Relaxed surfaces of SiAlS (R-3m)

Miller indices refer to the conventional cell with roughly a = 3.7 Å, c = 33.8 Å. A slab's termination, or an adsorbate's site, needn't be the most stable one. Unless it was free, the lattice is the bulk crystal's, which may come from another functional.

A (0001) slab (2 Al, 2 S and 2 Si atoms), relaxed in r2SCAN:
6
Lattice="3.706 0 0 -1.853 3.2095 0 0 0 21.5545" pbc="T T F"
S 0 0 6.96
Al 1.853 1.07 7.92
Si 1.853 1.07 10.35
Si 0 2.14 11.204
Al 0 2.14 13.634
S 0 0 14.594
